Relaxed crystal structures

Sr3CeS7 (Imm2), relaxed in r2SCAN+rVV10:
{"group": "Imm2", "cell": {"a": 5.425, "b": 11.509, "c": 8.797}, "sites": [["Sr", "2a", 0, 0, 0], ["Sr", "4d", 0, 0.2609, 0.295], ["Ce", "2b", 0, 0.5, 0.9082], ["S", "2a", 0, 0, 0.3453], ["S", "4c", 0.3076, 0, 0.709], ["S", "4d", 0, 0.2638, 0.9491], ["S", "4d", 0, 0.4095, 0.6039]]}

SrCuAlS3 (Cmcm), relaxed in r2SCAN+rVV10:
{"group": "Cmcm", "cell": {"a": 3.702, "b": 12.596, "c": 9.554}, "sites": [["Sr", "4c", 0, 0.748, 0.25], ["Al", "4a", 0, 0, 0], ["Cu", "4c", 0, 0.4615, 0.25], ["S", "8f", 0, 0.3729, 0.0437], ["S", "4c", 0, 0.0677, 0.25]]}

SrCu2S2 (P-3m1), relaxed in r2SCAN+rVV10:
{"group": "P-3m1", "cell": {"a": 3.956, "c": 6.736}, "sites": [["Sr", "1a", 0, 0, 0], ["Cu", "2d", "1/3", "2/3", 0.626], ["S", "2d", "1/3", "2/3", 0.273]]}

SrCu2S2 (I4/mmm), relaxed in r2SCAN+rVV10:
{"group": "I4/mmm", "cell": {"a": 3.752, "c": 12.456}, "sites": [["Sr", "2a", 0, 0, 0], ["Cu", "4d", 0, 0.5, 0.25], ["S", "4e", 0, 0, 0.3676]]}

SrCaCu4S4 (P-3m1), relaxed in r2SCAN+rVV10:
{"group": "P-3m1", "cell": {"a": 3.917, "c": 13.215}, "sites": [["Sr", "1a", 0, 0, 0], ["Ca", "1b", 0, 0, 0.5], ["Cu", "2d", "1/3", "2/3", 0.3193], ["Cu", "2d", "1/3", "2/3", 0.8066], ["S", "2d", "1/3", "2/3", 0.1399], ["S", "2d", "1/3", "2/3", 0.626]]}

SrCaCu4S4 (P-3m1), relaxed in r2SCAN:
{"group": "P-3m1", "cell": {"a": 3.935, "c": 13.271}, "sites": [["Sr", "1a", 0, 0, 0], ["Ca", "1b", 0, 0, 0.5], ["Cu", "2d", "1/3", "2/3", 0.3191], ["Cu", "2d", "1/3", "2/3", 0.8065], ["S", "2d", "1/3", "2/3", 0.14], ["S", "2d", "1/3", "2/3", 0.6262]]}

SrCaCu4S4 (P21/m), relaxed in r2SCAN+rVV10:
{"group": "P2_1/m", "cell": {"a": 9.179, "b": 3.823, "c": 9.825, "beta": 90.22}, "sites": [["Sr", "2e", 0.252, 0.25, 0.3135], ["Ca", "2e", 0.7545, 0.25, 0.1872], ["Cu", "2e", 0.0529, 0.25, 0.5949], ["Cu", "2e", 0.5548, 0.25, 0.9101], ["Cu", "2e", 0.071, 0.25, 0.0475], ["Cu", "2e", 0.5736, 0.25, 0.4517], ["S", "2e", 0.4792, 0.25, 0.6827], ["S", "2e", 0.983, 0.25, 0.8193], ["S", "2e", 0.3217, 0.25, 0.0196], ["S", "2e", 0.8254, 0.25, 0.4662]]}

SrCaCu4S4 (P2/m), relaxed in r2SCAN+rVV10:
{"group": "P2/m", "cell": {"a": 6.79, "b": 3.917, "c": 6.612, "beta": 90.03}, "sites": [["Sr", "1a", 0, 0, 0], ["Ca", "1e", 0.5, 0.5, 0], ["Cu", "2m", 0.3338, 0, 0.6215], ["Cu", "2n", 0.8302, 0.5, 0.6293], ["S", "2m", 0.3401, 0, 0.26], ["S", "2n", 0.8285, 0.5, 0.2719]]}
